Relaxed structures: Ru3Ba on amorphous Al2O3

The learned potential PET-MAD made the oxide and the electrode by melting and quenching. DFT then relaxed the atoms toward forces of 0.1 eV/Å.

A periodic stack of oxide and electrode (Al58Ba12O87Ru35), relaxed in r2SCAN:
192
Lattice="10.5 0 0 0 10.5 0 0 0 27.7856" pbc="T T T"
Al 2.983 8.888 0.023
O 8.784 2.126 0.124
O 4.378 9.846 0.214
O 0.7 6.33 0.312
Al 1.538 2.679 0.408
O 8.964 5.428 0.424
O 6.389 6.398 0.546
O 8.77 7.999 0.499
O 3.309 2.194 0.636
Al 8.464 9.838 0.619
Al 4.608 0.969 0.668
O 1.029 1.021 1.182
O 0.062 3.526 1.159
Al 5.049 5.453 1.219
O 2.021 8.671 1.405
O 3.418 6.018 1.523
Al 7.424 7.442 1.509
Al 10.352 5.259 1.646
O 7.096 9.125 1.836
O 9.166 0.353 1.911
Al 9.239 2.186 1.881
O 5.61 0.938 2.144
O 7.746 3.008 2.545
O 5.675 4.617 2.606
Al 0.346 0.416 2.753
O 1.01 5.804 2.91
Al 2.7 6.063 3.125
O 7.199 6.651 3.09
Al 1.908 8.929 3.064
Al 6.31 10.03 3.06
Al 6.385 2.108 3.244
Al 7.52 4.751 3.169
O 9.259 5.125 3.191
O 10.289 1.977 3.441
O 0.136 9.221 3.47
O 2.14 0.131 3.562
O 2.663 7.621 3.996
O 3.197 4.668 4.068
O 7.064 0.716 4.186
O 5.052 2.637 4.26
Al 5.006 4.437 4.297
O 5.61 8.893 4.27
Al 10.478 5.673 4.375
Al 6.325 7.24 4.494
O 6.943 4.312 4.806
O 5.075 6.111 5.037
Al 10.481 2.528 5.111
Al 10.334 8.902 5.186
Al 2.241 0.383 5.322
O 0.622 4.253 5.298
O 0.257 7.145 5.367
Al 2.426 4.332 5.676
O 3.999 0.489 5.841
O 1.338 1.743 5.839
Al 2.183 7.666 5.767
Al 7.684 0.766 5.878
Al 4.768 2.137 5.941
O 8.861 2.266 5.86
O 1.473 9.33 5.887
Al 4.993 9.496 5.91
O 7.272 7.316 5.96
O 8.957 9.731 5.964
Al 7.602 3.509 6.249
O 3.776 3.488 6.408
O 2.616 6.006 6.416
O 3.921 8.188 6.457
O 6.458 2.122 6.574
Al 4.35 6.443 6.661
O 6.541 9.932 6.706
Al 7.841 8.714 6.942
O 7.987 4.747 7.404
Al 7.146 6.27 7.475
O 5.466 6.125 7.923
O 8.016 7.61 8.314
Ba 10.163 5.834 8.947
Ba 1.647 2.23 9.781
Ba 6.867 1.817 10.13
Ba 3.506 8.683 10.571
Ba 5.265 5.167 10.687
Ba 7.684 8.535 11.044
Ru 1.556 4.963 11.339
Ru 9.531 4.404 11.73
Ru 9.027 1.836 12.038
Ba 0.4 9.541 12.234
Ru 0.656 2.619 12.652
Ru 5.178 10.365 12.655
Ru 2.959 1.202 12.757
Ru 3.105 6.565 12.825
Ru 2.972 3.767 12.864
Ru 0.391 6.368 12.897
Ru 7.457 3.537 13.027
Ru 5.128 2.493 13.175
Ru 8.03 6.021 13.178
Ru 5.471 7.717 13.199
Ru 7.318 0.75 13.404
Ru 5.498 5.171 13.916
Ru 3.496 9.136 14.054
Ru 10.063 4.283 14.319
Ru 8.191 8.828 14.289
Ru 9.834 0.867 14.471
Ru 1.965 5.11 14.657
Ru 1.865 2.328 14.844
Ru 1.505 7.619 14.789
Ru 4.173 0.999 14.946
Ru 9.544 6.796 15.04
Ru 1.583 10.314 15.037
Ru 5.878 9.491 15.093
Ru 3.961 6.827 15.187
Ru 6.713 7.023 15.248
Ru 6.555 2.363 15.26
Ru 4.025 3.492 15.283
Ru 7.629 4.678 15.367
Ru 9.063 2.666 15.775
Ru 10.117 9.132 15.805
Ru 7.799 0.285 15.94
Ru 5.337 5.155 16.424
Ba 3.593 8.893 17.383
Ba 0.904 5.286 17.494
Ba 0.125 1.1 17.987
Ba 8.001 7.931 17.994
Ba 6.194 2.569 18.429
O 1.931 6.093 19.939
O 4.75 4.707 20.187
O 9.622 7.272 20.346
O 5.71 1.341 20.725
Al 3.367 5.562 20.815
O 7.337 3.573 20.985
Al 0.565 6.497 21.001
O 6.824 6.578 21.026
Al 6.225 4.942 21.08
O 7.236 8.967 21.266
Al 9.266 3.48 21.362
Al 8.321 7.528 21.46
Al 6.439 0.008 21.59
O 10.421 4.966 21.806
O 4.086 6.947 21.823
Al 5.671 7.847 21.911
Al 6.065 2.508 22.052
O 2.626 4.917 22.346
O 5.054 9.547 22.281
O 1.237 7.411 22.414
O 7.205 1.17 22.718
O 5.801 4.334 22.776
O 9.196 3.097 23.11
Al 1.044 4.549 23.133
O 8.931 7.302 23.128
Al 2.751 6.571 23.189
O 4.683 1.857 23.292
O 6.309 7.275 23.46
Al 4.222 10.143 23.673
Al 8.297 1.872 23.892
O 1.409 2.98 23.93
Al 5.695 5.656 23.923
Al 0.056 7.256 23.939
O 2.632 0.477 23.978
Al 3.009 2.242 23.958
O 1.234 5.928 24.299
O 3.302 8.578 24.358
O 4.064 6.079 24.475
O 0.318 9.006 24.52
Al 7.797 7.322 24.587
O 9.622 1.029 24.763
Al 1.919 9.604 24.852
O 7.835 9.128 25.043
O 5.231 0.025 25.08
Al 5.347 1.799 25.124
O 7.093 2.064 25.199
Al 0.18 2.502 25.191
O 6.897 5.763 25.256
Al 9.429 9.833 25.331
O 3.86 2.796 25.404
Al 4.159 7.476 25.532
O 9.4 7.05 25.584
O 9.882 3.84 25.868
O 5.661 8.009 26.129
Al 6.376 9.564 26.057
O 1.087 1.845 26.586
O 1.985 9.777 26.6
Al 6.524 5.295 26.888
O 3.094 7.297 26.929
Al 7.229 1.971 27.037
O 5.408 1.956 27.141
Al 3.897 3.29 27.106
O 7.301 3.804 27.148
O 9.797 9.977 27.059
O 7.216 0.075 27.267
Al 9.686 6.829 27.297
Al 0.784 0.303 27.4
Al 9.076 3.827 27.364
O 2.323 4.195 27.435
O 4.864 4.752 27.374
Al 2.362 5.917 27.781

A periodic stack of oxide and electrode (Al58Ba12O87Ru35), relaxed in r2SCAN:
192
Lattice="10.5 0 0 0 10.5 0 0 0 27.2663" pbc="T T T"
O 2.335 1.177 0.218
Al 8.411 1.1 0.724
O 6.846 7.12 0.667
Al 2.153 7.518 0.927
O 2.119 9.272 0.936
Al 7.144 3.66 1.094
O 4.133 7.603 1.113
O 0.651 2.699 1.237
O 5.228 3.324 1.165
Al 0.225 9.414 1.313
Al 1.624 4.229 1.364
Al 2.473 0.327 1.724
O 2.27 5.955 1.759
O 0.424 7.711 1.824
O 8.374 2.607 1.864
O 9.263 10.444 1.996
O 10.463 4.828 2.119
Al 9.927 3.177 2.353
Al 7.268 6.674 2.399
O 7.02 4.881 2.505
Al 4.264 2.908 2.594
O 1.102 0.017 2.772
O 3.809 1.124 2.753
O 2.747 3.786 2.795
Al 4.507 7.721 2.819
Al 10.47 6.404 2.88
O 6.226 7.9 3.24
O 8.783 6.839 3.328
Al 2.656 5.457 3.392
Al 10.096 0.449 3.522
O 10.05 2.225 3.849
O 3.687 8.975 3.756
O 4.119 6.292 3.852
O 5.168 3.443 4.058
Al 4.207 0.136 4.179
Al 6.935 4.166 4.199
O 1.183 5.998 4.197
O 8.841 4.625 4.759
O 5.932 10.468 4.757
Al 6.39 8.723 4.884
O 7.437 2.596 5.045
O 6.683 5.735 5.092
Al 8.434 6.379 5.095
O 9.706 10.225 5.108
Al 9.19 2.992 5.203
Al 5.013 6.188 5.464
O 2.674 2.612 5.626
Al 4.265 3.401 5.62
O 7.856 8.139 5.601
Al 3.329 8.579 5.586
O 5.027 7.941 5.809
O 3.336 10.362 5.79
Al 6.535 1.302 5.894
Al 1.074 6.216 5.998
O 9.938 6.963 5.987
Al 9.495 8.681 6.109
O 2.189 7.534 6.254
O 4.295 4.934 6.362
O 4.984 1.98 6.497
O 10.122 2.243 6.535
Al 9.406 0.596 6.763
Al 3.301 1.311 6.8
Al 1.298 2.989 6.786
O 1.083 4.691 6.827
O 7.689 0.706 7.01
O 9.845 9.6 7.575
O 2.12 1.893 7.958
Ba 7.406 9.692 9.613
Ba 1.46 9.75 9.744
Ba 3.142 3.985 9.858
Ba 8.159 5.014 10.216
Ru 5.917 1.612 11.678
Ru 4.75 7.603 11.778
Ru 8.428 1.392 11.978
Ru 0.759 5.17 12.039
Ru 2.095 7.465 12.007
Ru 3.376 1.165 12.061
Ru 10.126 7.493 12.135
Ru 0.665 0.998 12.184
Ru 5.875 9.831 12.384
Ru 9.121 9.678 12.697
Ru 9.853 3.197 12.806
Ru 7.245 3.606 12.829
Ru 7.435 7.615 12.761
Ru 2.047 3.127 12.883
Ru 4.633 3.303 12.905
Ru 3.359 9.391 12.863
Ru 3.152 5.399 13.014
Ru 5.674 5.626 12.97
Ru 8.958 5.524 13.284
Ru 0.924 9.351 13.649
Ru 7.145 1.365 14.142
Ru 5.23 7.943 14.162
Ru 1.877 1.122 14.376
Ru 9.783 1.129 14.379
Ru 0.794 5.905 14.435
Ru 2.731 7.518 14.514
Ru 9.35 7.782 14.478
Ru 7.295 9.473 14.533
Ru 5.97 3.83 14.943
Ru 8.522 3.406 14.964
Ru 7.12 6.243 15.039
Ru 0.641 3.323 15.051
Ru 3.225 3.667 15.057
Ru 4.524 5.872 15.424
Ba 4.487 0.623 15.56
Ru 2.263 5.512 16.319
Ba 1.375 8.774 16.84
Ba 8.397 0.757 17.099
Ba 9.299 5.655 17.112
Ba 6.054 8.087 17.539
Ba 1.4 2.571 17.876
Ba 5.38 4.117 18.059
Al 3.868 10.393 19.396
O 7.801 8.9 19.899
O 4.731 1.592 19.978
O 2.26 9.959 19.989
O 7.7 1.167 20.248
O 2.269 2.504 20.433
O 10.141 0.803 20.587
O 10.082 3.595 20.66
O 4.671 4.338 20.696
Al 7.574 7.292 20.657
Al 6.046 0.793 20.85
O 5.06 9.777 20.817
Al 8.765 10.039 20.765
Al 9.048 2.206 20.903
Al 3.899 2.792 20.977
Al 1.006 10.245 21.097
O 5.747 7.044 21.209
Al 1.146 3.335 21.416
Ba 0.018 6.375 21.423
O 10.244 9.017 21.534
Al 5.713 5.309 21.677
O 7.341 4.803 21.84
Al 4.91 8.428 21.926
O 1.976 4.785 21.989
O 8.147 10.15 22.424
O 6.076 1.505 22.457
O 8.582 2.382 22.643
O 8.258 7.524 22.562
O 3.853 2.829 22.801
O 1.564 10.431 22.794
O 0.815 2.638 23.038
Al 8.288 4.09 23.048
O 3.427 8.367 22.968
Al 3.32 4.509 23.097
Al 9.387 9.019 23.247
Al 7.611 1.037 23.311
O 4.926 5.288 23.34
O 5.806 8.678 23.445
O 9.791 4.81 23.696
Al 1.947 8.956 23.726
Al 0.77 1.095 23.853
Al 5.034 1.896 23.877
Al 7.222 7.8 23.994
O 0.454 8.055 24.062
Al 0.741 3.952 24.241
O 9.839 0.161 24.277
O 4.148 0.473 24.375
O 2.299 4.792 24.535
Al 4.389 9.182 24.458
O 7.49 4.179 24.621
O 6.709 0.905 24.784
O 8.42 8.762 24.838
Al 5.792 4.953 24.927
O 6.783 6.572 25.238
O 1.685 1.509 25.254
O 5.087 3.221 25.262
O 2.713 9.298 25.287
Al 9.005 4.495 25.62
O 10.448 3.471 25.77
Al 0.264 7.526 25.812
Al 3.059 0.517 25.945
Al 9.208 10.081 25.932
O 9.492 6.287 25.994
O 5.356 8.843 25.994
Al 2.808 5.37 26.146
O 4.545 5.876 26.138
Al 6.229 10.448 26.204
O 1.786 6.836 26.521
Al 7.877 6.475 26.667
O 4.756 0.803 26.803
Al 0.848 2.111 26.815
O 10.291 8.926 26.804
O 9.835 1.06 26.863
Al 5.352 2.447 26.867
Al 5.228 7.355 26.992
O 7.73 10.178 27.039
O 2.36 4.013 27.088
O 7.902 4.746 27.119
O 7.056 2.184 27.215

A periodic stack of oxide and electrode (Al58Ba12O87Ru35), relaxed in r2SCAN:
192
Lattice="10.5 0 0 0 10.5 0 0 0 27.7725" pbc="T T T"
O 3.225 2.117 0.04
O 8.398 9.032 0.149
O 0.31 0.477 0.536
O 6.066 0.632 0.548
O 8.309 2.334 0.601
O 5.8 8.026 0.611
Al 6.715 9.484 0.837
Al 6.548 6.485 0.898
Al 9.487 7.839 0.932
Al 9.821 1.758 1.259
Al 1.494 9.796 1.417
Al 3.507 6.59 1.544
Al 2.396 2.162 1.62
O 5.104 5.628 1.645
O 8.097 7.037 1.817
Al 7.161 1.492 1.925
O 0.46 8.394 1.899
O 0.685 2.523 2.24
O 3.332 3.434 2.31
O 2.415 0.518 2.393
O 6.182 2.802 2.505
O 7.051 10.149 2.513
Al 5.014 4.038 2.592
O 2.224 5.766 2.56
O 3.207 8.055 2.573
O 8.943 1.394 2.792
Al 1.311 7.229 3.13
O 10.239 6.405 3.532
Al 8.487 6.682 3.453
Al 2.593 4.356 3.705
Al 10.277 1.919 3.784
O 4.327 4.762 4.133
O 8.143 5.084 4.148
Al 6.986 9.521 4.134
Al 2.46 0.792 4.165
Al 3.689 8.317 4.308
O 8.21 8.152 4.424
O 5.579 8.498 4.488
O 0.715 0.614 4.651
O 2.815 2.454 4.669
Al 10.092 5.04 4.68
O 1.827 7.945 4.682
O 10.024 3.212 4.922
O 3.483 10.078 4.904
O 1.402 4.934 4.979
O 7.031 0.283 5.472
O 4.021 7.079 5.736
Al 4.556 5.361 5.756
O 5.551 2.957 5.925
Al 7.665 4.932 5.87
Al 3.844 2.684 6.125
Al 8.771 7.764 6.097
O 6.206 5.9 6.207
O 9.153 5.997 6.176
Al 5.662 7.732 6.151
Al 0.356 10.38 6.284
Al 6.889 1.975 6.38
Al 1.394 7.929 6.407
O 10.209 8.705 6.367
O 8.108 3.324 6.64
Al 9.888 2.841 6.7
O 3.417 4.355 6.723
Al 3.559 10.209 6.702
Al 1.701 4.929 6.767
O 7.29 8.338 6.907
O 1.9 9.603 6.989
O 4.995 9.25 7.147
Al 6.634 10.007 7.094
O 10.082 1.157 7.151
O 3.54 1.359 7.219
O 1.554 6.54 7.392
O 0.623 3.765 7.498
O 6.783 1.037 7.895
Ba 1.606 1.515 9.313
Ba 5.086 2.406 10.027
Ba 8.495 0.841 10.085
Ba 8.166 5.315 10.317
Ba 5.073 8.199 10.403
Ba 1.936 5.321 10.639
Ba 10.342 8.334 10.996
Ru 3.958 0.401 11.918
Ru 0.952 0.274 12.115
Ru 5.859 4.803 12.11
Ru 10.077 2.651 12.227
Ru 6.384 0.57 12.466
Ru 2.269 2.391 12.537
Ru 7.567 2.91 12.508
Ru 7.48 8.885 12.463
Ru 2.623 8.843 12.642
Ru 3.815 4.276 13.1
Ru 9.418 5.522 13.111
Ru 3.867 6.721 13.164
Ru 6.615 6.822 13.293
Ru 9.035 0.385 13.434
Ru 1.173 6.785 13.621
Ru 1.006 4.264 13.722
Ru 5.052 9.045 13.736
Ru 4.903 2.021 13.91
Ru 2.946 0.365 14.201
Ru 9.205 8.017 14.157
Ru 0.656 9.427 14.242
Ru 0.604 1.533 14.283
Ru 6.929 4.553 14.369
Ru 9.143 3.372 14.637
Ru 7.213 1.716 14.732
Ru 7.268 9.721 14.825
Ru 2.778 2.896 15.008
Ru 2.882 8.142 15.005
Ru 2.679 5.515 15.339
Ru 5.092 6.656 15.372
Ru 4.9 4.134 15.518
Ru 8.983 5.759 15.491
Ru 7.213 7.489 15.818
Ru 0.669 6.956 16.032
Ru 0.511 4.425 16.088
Ba 4.884 10.451 16.839
Ba 9.84 0.936 17.006
Ba 7.25 4.007 17.695
Ba 3.245 6.155 18.3
Ba 9.337 7.717 18.315
O 8.637 1.793 19.534
Al 8.089 0.102 19.998
O 6.369 3.621 20.523
Al 7.753 2.596 20.803
O 9.722 9.882 20.81
O 9.282 6.847 20.934
O 2.142 10.098 20.945
O 2.86 6.97 21.061
O 4.334 1.672 21.186
O 6.497 6.342 21.2
O 7.04 0.998 21.33
O 4.865 9.14 21.317
O 0.923 2.151 21.355
O 3.248 3.989 21.445
Al 0.621 0.263 21.451
Al 4.992 3.349 21.509
O 8.86 3.892 21.532
Al 8.079 5.677 21.526
Al 3.05 8.706 21.506
Al 2.697 2.201 21.671
Al 5.442 0.327 21.769
Al 6.176 7.944 21.813
Al 9.255 8.414 21.802
Al 2.577 5.576 22.103
O 7.622 8.817 22.138
Al 10.498 3.521 22.202
O 0.799 5.163 22.466
O 0.453 0.088 23.184
O 10.399 7.976 23.202
O 2.717 8.534 23.247
O 5.156 3.246 23.285
O 8.353 5.976 23.292
O 2.711 1.831 23.397
O 5.141 0.356 23.506
Al 10.145 6.25 23.473
O 5.673 7.653 23.533
O 3.534 5.811 23.66
O 0.113 2.925 23.876
Al 3.946 7.555 24.073
Al 1.195 1.341 24.221
Al 1.068 9.04 24.214
Al 4.32 1.857 24.253
Al 6.989 6.653 24.336
Al 4.662 4.56 24.423
O 5.986 5.442 25.012
O 10.384 5.652 25.137
Al 5.416 9.972 25.072
O 1.877 10.401 25.153
O 3.701 3.349 25.31
Al 0.045 3.748 25.497
O 1.733 7.64 25.514
O 4.296 8.565 25.545
O 8.126 7.247 25.614
O 7.012 9.763 25.606
O 4.674 0.936 25.799
O 10.116 9.53 25.791
O 1 2.063 25.998
Al 8.453 8.996 26.086
O 8.964 3.984 26.27
Al 2.477 3.052 26.504
Al 8.884 5.836 26.462
Al 0.882 0.029 26.614
O 1.439 4.47 26.591
Al 1.197 6.27 26.569
Al 2.951 8.307 26.661
O 5.954 3.128 27.11
Al 5.056 1.701 27.33
Al 7.562 3.61 27.344
O 10.148 6.668 27.513
O 2.183 9.566 27.602
O 7.519 5.405 27.657
O 2.77 6.821 27.68

A periodic stack of oxide and electrode (Al58Ba12O87Ru35), relaxed in r2SCAN:
192
Lattice="10.5 0 0 0 10.5 0 0 0 26.9054" pbc="T T T"
Al 7.682 6.632 0.18
O 8.09 0.117 0.347
O 5.099 2.86 0.325
O 5.905 6.3 0.44
Al 4.975 4.776 0.576
O 3.227 4.885 1.041
O 4.351 0.44 1.065
O 3.703 8.19 1.061
O 6.987 8.431 1.144
Al 6.615 2.714 1.207
Al 0.657 1.692 1.413
Al 2.07 7.217 1.358
Al 2.81 9.787 1.374
O 0.611 5.812 1.491
O 8.706 6.721 1.649
Al 5.351 7.731 1.628
O 1.434 3.112 1.945
O 6.296 4.255 1.929
Al 8.409 0.452 1.998
O 2.02 0.746 2.054
O 1.437 8.757 2.149
O 6.832 1.32 2.325
O 9.715 1.567 2.497
Al 1.959 4.756 2.513
Al 5.236 0.523 2.592
Al 8.232 8.133 2.561
O 9.206 9.547 2.573
Al 9.83 5.863 2.893
O 2.612 6.478 2.918
O 5.307 9.308 2.868
O 5.316 6.575 3.107
Al 2.603 2.101 3.152
O 3.131 3.748 3.549
Al 6.471 5.145 3.453
Al 0.409 8.828 3.688
O 4.247 1.372 3.782
O 8.195 5.465 3.818
O 0.592 4.94 3.873
O 9.831 7.408 3.857
O 7.37 8.087 4.144
Al 10.194 1.263 4.189
Al 3.805 6.725 4.161
O 1.4 1.67 4.431
Al 5.896 8.943 4.473
O 5.68 4.384 4.771
O 10.201 10.116 4.819
Al 4.041 4.056 5.02
O 1.684 8.475 5.026
Al 8.377 6.834 5.099
O 4.426 8.174 5.121
O 6.179 0.083 5.169
O 8.953 1.95 5.286
O 3.108 5.538 5.376
Al 1.316 4.995 5.484
Al 4.769 1.316 5.676
Al 7.483 1.046 6.048
Al 3.129 9.055 5.974
Al 2.016 1.79 6.108
O 3.61 2.704 6.079
O 3.322 0.294 6.184
O 0.977 3.426 6.307
Al 1.132 7.754 6.626
Al 9.977 10.106 6.624
Al 9.951 2.592 6.684
O 0.749 6.081 6.705
O 6.187 1.925 6.853
O 0.51 1.101 7.011
O 8.385 0.085 7.158
O 10.353 8.621 7.348
O 2.67 8.163 7.38
O 8.789 3.137 7.81
Ba 9.31 5.925 8.409
Al 7.133 2.887 8.517
Ba 6.701 9.9 9.311
Ba 2.597 6.577 9.465
Ba 10.143 1.294 9.954
Ba 3.73 2.417 9.972
Ba 6.221 5.992 10.422
Ru 7.146 2.493 11.038
Ru 10.262 6.436 11.386
Ru 1.049 8.738 11.542
Ru 0.865 4.154 11.823
Ru 8.684 4.21 11.838
Ru 3.487 8.838 11.752
Ru 8.834 8.687 11.909
Ru 4.905 0.204 12.135
Ru 7.746 0.465 12.34
Ru 1.901 1.62 12.419
Ru 6.384 8.582 12.415
Ru 1.909 6.372 12.646
Ru 5.272 2.606 12.828
Ru 3.495 4.297 12.844
Ru 4.344 6.798 12.787
Ru 10.324 0.011 12.896
Ru 8.157 6.466 12.928
Ru 9.959 2.441 13.193
Ru 6.022 4.963 13.15
Ru 0.029 7.731 13.658
Ru 2.137 9.377 13.824
Ru 7.64 2.95 13.908
Ru 10.171 5.119 14.051
Ru 3.605 1.066 14.223
Ru 1.623 3.543 14.163
Ru 6.178 0.77 14.341
Ru 7.988 9.094 14.322
Ru 4.668 9.191 14.304
Ru 6.234 7.202 14.627
Ru 1.117 1.117 14.834
Ru 8.759 0.823 14.892
Ru 7.591 4.968 15.098
Ru 8.867 6.972 15.473
Ru 10.483 9.499 15.456
Ba 2.608 6.492 15.656
Ba 4.918 3.339 15.983
Ba 9.941 3.557 16.805
Ru 10.385 7.729 17.037
Ba 2.946 10.094 17.144
Ba 8.399 9.985 18.072
Ba 7.062 6.234 18.518
Al 9.997 7.212 19.53
O 9.338 5.498 19.649
O 10.489 0.048 19.874
O 2.846 10.492 19.902
O 7.913 1.215 20.291
O 1.116 7.744 20.331
O 8.651 8.06 20.385
Al 1.345 9.576 20.355
Al 9.56 1.119 20.85
O 5.099 2.361 20.769
O 6.03 7.162 20.798
Al 3.628 1.197 20.892
O 10.32 2.743 21.044
Al 9.467 4.4 21.003
Al 6.842 2.245 21.185
O 2.749 2.691 21.306
O 7.71 3.787 21.26
O 0.869 5.125 21.354
O 3.494 5.378 21.386
Al 2.094 6.606 21.439
Al 7.442 7.814 21.6
Al 4.252 3.762 21.738
O 3.524 7.844 21.691
Al 1.286 3.456 21.788
Al 4.829 6.554 21.945
O 1.502 9.785 22.149
O 5.666 4.829 22.299
O 4.033 0.329 22.436
O 9.361 0.344 22.503
Al 3.149 9.244 22.639
O 9.293 4.856 22.742
O 6.604 1.423 22.834
Al 7.49 4.919 22.752
O 6.992 9.044 22.885
O 7.582 6.689 22.964
O 1.527 6.834 23.121
Al 7.727 0.094 23.235
Al 0.33 5.488 23.344
Al 0.338 10.337 23.318
Al 4.919 1.452 23.546
O 4.405 3.135 23.473
O 1.178 3.821 23.518
O 5.15 6.653 23.821
Al 5.19 4.769 24.181
Al 6.612 7.686 24.211
O 1.034 1.141 24.316
O 3.006 8.769 24.323
O 6.983 4.352 24.465
O 0.407 9.243 24.739
O 10.46 6.372 24.841
Al 1.317 7.635 24.753
O 8.039 0.105 24.939
Al 0.808 2.849 24.954
O 4.567 0.761 25.137
O 9.48 2.709 25.056
O 5.701 8.943 25.484
Al 4.052 9.517 25.503
Al 8.276 3.908 25.604
O 7.793 7.716 25.643
Al 1.104 0.059 25.732
O 4.254 4.744 25.691
Al 8.779 1.299 26.064
O 2.55 2.419 26.137
O 1 4.296 26.088
Al 7.286 9.323 26.309
Al 2.716 4.17 26.412
O 8.805 5.28 26.533
Al 0.146 5.807 26.536
O 1.553 7.153 26.511
O 2.578 10.078 26.499
Al 4.027 1.596 26.62
O 0.036 1.013 26.797
O 7.809 2.667 26.837

A periodic stack of oxide and electrode (Al58Ba12O87Ru35), relaxed in r2SCAN:
192
Lattice="10.5 0 0 0 10.5 0 0 0 26.0408" pbc="T T T"
O 7.587 8.654 0.129
Al 9.839 3.576 0.47
O 1.873 6.124 0.508
O 6.935 5.902 0.733
Al 0.223 6.568 0.728
O 1.134 3.45 1.105
O 4.241 1.998 1.153
O 4.098 4.84 1.216
O 9.069 2.13 1.275
O 6.526 3.456 1.446
O 9.8 5.166 1.41
O 2.45 9.831 1.426
Al 4.882 0.182 1.476
O 6.674 0.472 1.476
Al 9.94 0.583 1.622
Al 7.271 9.258 1.811
Al 7.404 2 1.852
O 5.471 8.903 1.908
Al 4.849 3.418 2.027
Al 2.763 5.751 1.952
O 0.243 7.901 1.972
O 0.858 1.265 2.324
Al 6.973 6.124 2.503
Al 1.786 8.585 2.487
O 8.951 9.852 2.467
O 3.048 7.382 2.652
O 7.775 7.702 2.721
Al 1.286 3.068 2.848
Al 2.385 0.596 2.994
O 4.191 0.426 3.148
Al 4.7 7.884 3.108
Al 9.542 4.94 3.16
O 2.07 4.845 3.327
Al 9.422 8.129 3.288
O 7.821 4.829 3.38
O 5.446 6.294 3.365
O 7.443 2.065 3.581
O 5.258 3.636 3.734
O 10.301 3.481 3.789
O 2.41 2.18 3.883
O 9.886 6.427 3.904
O 1.573 9.702 3.876
Al 7.068 3.637 4.482
O 4.64 8.855 4.569
Al 4.83 0.117 4.792
Al 4.826 5.008 4.811
Al 7.917 1.121 5.005
O 9.89 8.524 5.041
O 9.696 0.781 5.054
Al 2.249 5.345 5.101
Al 10.054 2.552 5.327
O 3.72 6.369 5.29
Al 0.424 9.937 5.312
O 6.422 0.414 5.476
Al 2.654 2.387 5.636
O 8.303 2.818 5.712
O 3.362 4.022 5.668
Al 9.988 6.77 5.653
O 6.296 4.702 5.766
O 3.663 0.903 5.92
Al 4.542 7.796 5.961
O 1.031 6.053 6.078
O 1.004 2.644 6.254
O 6.149 7.434 6.396
O 8.716 6.101 6.588
O 1.303 10.172 6.767
Al 6.982 6.025 6.982
O 3.72 8.639 7.195
Al 2.996 10.249 7.396
Ba 5.777 2.67 7.811
Ba 2.837 5.998 8.491
Ba 6.169 9.099 8.525
Ba 0.68 1.483 8.836
Ba 9.272 4.697 8.934
Ru 6.415 6.023 9.592
Ru 3.696 0.742 9.676
Ru 3.539 3.168 10.056
Ru 5.575 1.884 11.033
Ru 8.173 7.033 10.953
Ru 1.45 3.726 11.143
Ru 6.064 4.238 11.148
Ba 1.402 8.738 11.08
Ru 4.304 5.995 11.267
Ru 5.763 7.887 11.452
Ru 4.546 9.885 11.595
Ru 10.208 5.736 11.764
Ba 8.023 10.422 11.793
Ru 2.752 1.414 11.957
Ru 9.52 3.357 12.23
Ru 2.105 5.787 12.375
Ru 0.54 1.409 12.591
Ru 3.709 3.726 12.566
Ru 7.919 5.261 12.646
Ru 7.072 2.897 13.142
Ru 3.803 7.464 13.34
Ru 9.393 7.726 13.31
Ru 4.904 1.278 13.433
Ru 5.582 5.424 13.442
Ru 6.916 7.637 13.556
Ru 1.143 3.778 13.683
Ru 3.06 9.936 13.681
Ru 0.303 9.587 13.964
Ru 9.066 1.624 14.292
Ru 0.514 6.196 14.257
Ru 5.671 9.534 14.263
Ru 2.915 2.336 14.603
Ru 3.195 5.198 14.637
Ru 5.214 3.366 14.847
Ru 1.958 7.955 14.836
Ru 6.821 1.161 14.959
Ru 0.798 1.303 15.072
Ba 8.789 4.39 15.744
Ba 8.924 9.239 16.385
Ba 4.917 7.073 16.468
Ba 3.274 10.392 16.737
Ba 5.002 3.435 18.11
O 4.453 5.95 18.971
O 7.011 5.074 19.249
O 3.674 8.94 19.187
O 2.628 4.048 19.301
Al 8.694 4.495 19.372
O 6.736 10.341 19.509
Al 2.795 5.757 19.556
O 1.438 7.072 19.642
O 9.301 8.495 19.592
O 8.176 2.661 19.692
O 6.248 7.938 19.851
Al 5.183 9.435 19.895
O 10.395 3.732 19.995
Al 5.911 6.189 19.967
Al 7.742 8.935 20.131
O 0.618 1.394 20.302
Al 7.078 1.418 20.312
Al 1.583 3.129 20.339
Al 10.284 7.299 20.391
Al 2.663 8.192 20.41
O 9.361 5.813 20.629
Al 9.572 2.149 20.716
O 5.602 2.187 20.739
O 3.298 6.639 21.19
O 8.471 0.759 21.323
O 2.711 1.997 21.317
O 4.69 10.117 21.389
Al 1.61 0.628 21.507
O 1.881 9.357 21.478
Al 10.328 4.695 21.675
O 1.607 4.532 21.755
O 6.146 6.07 21.85
Al 4.319 2.311 21.893
O 7.61 8.787 21.908
O 9.819 3.049 22.247
O 4.385 4.073 22.324
O 0.082 7.572 22.273
Al 3.058 5.311 22.359
Al 6.52 7.614 22.662
Al 8.329 10.265 22.807
Al 5.999 4.604 22.908
Al 0.902 9.02 23.02
Al 5.069 10.25 23.046
O 0.722 0.345 23.056
O 7.301 3.396 23.069
O 9.661 5.29 23.297
O 6.715 0.221 23.446
O 5.074 8.451 23.388
O 4.4 1.393 23.454
Al 9.385 7.001 23.626
Al 9.108 3.635 23.748
O 9.414 9.133 23.767
O 3.212 6.062 23.945
O 8.829 1.313 24.033
Al 7.133 1.845 23.988
O 7.515 7.067 24.035
Al 3.733 7.726 24.341
O 2.299 8.872 24.413
Al 0.048 1.092 24.567
O 5.688 4.93 24.66
O 0.151 2.963 24.896
O 3.368 3.476 25.096
O 1.806 1.155 25.327
Al 4.453 1.915 25.28
O 6.157 2.424 25.276
O 8.46 3.954 25.409
Al 4.026 5.241 25.405
O 9.95 7.309 25.372
Al 9.211 8.947 25.524
Al 1.822 2.896 25.637
Al 6.574 7.205 25.627
O 4.333 0.056 25.712
O 4.747 7.115 25.656
Al 2.6 10.137 25.722
Al 6.79 4.207 25.898
O 10.105 10.403 26.003
